Relaxed crystal structures

MgGa3As3Te (R3m), relaxed in r2SCAN+rVV10:
{"group": "R3m", "cell": {"a": 8.324, "c": 9.989}, "sites": [["Mg", "3a", 0, 0, 0], ["Te", "3a", 0, 0, 0.2707], ["Ga", "9b", 0.1779, 0.8221, 0.3512], ["As", "9b", 0.1637, 0.8363, 0.5974]]}

Y3GaTe2 (Immm), relaxed in r2SCAN+rVV10:
{"group": "Immm", "cell": {"a": 4.211, "b": 6.061, "c": 13.186}, "sites": [["Y", "2a", 0, 0, 0], ["Y", "4i", 0, 0, 0.3495], ["Ga", "2d", 0.5, 0, 0.5], ["Te", "4j", 0.5, 0, 0.1734]]}

Y3GaTe2 (C2/m), relaxed in r2SCAN+rVV10:
{"group": "C2/m", "cell": {"a": 7.418, "b": 12.85, "c": 7.522, "beta": 109.2}, "sites": [["Ga", "4g", 0, 0.1681, 0], ["Te", "2b", 0, 0.5, 0], ["Te", "2c", 0, 0, 0.5], ["Te", "4h", 0, 0.3403, 0.5], ["Y", "4i", 0.2232, 0, 0.224], ["Y", "8j", 0.2521, 0.3245, 0.229]]}

In3GaSnSb2Te (Cm), relaxed in r2SCAN+rVV10:
{"group": "Cm", "cell": {"a": 9.122, "b": 9.096, "c": 7.91, "beta": 125.04}, "sites": [["In", "2a", 0, 0, 0], ["In", "4b", 0.0077, 0.2603, 0.4949], ["Ga", "2a", 0.521, 0, 0.0021], ["Sn", "2a", 0.6271, 0, 0.7575], ["Sb", "4b", 0.131, 0.2612, 0.2394], ["Te", "2a", 0.1514, 0, 0.7579]]}
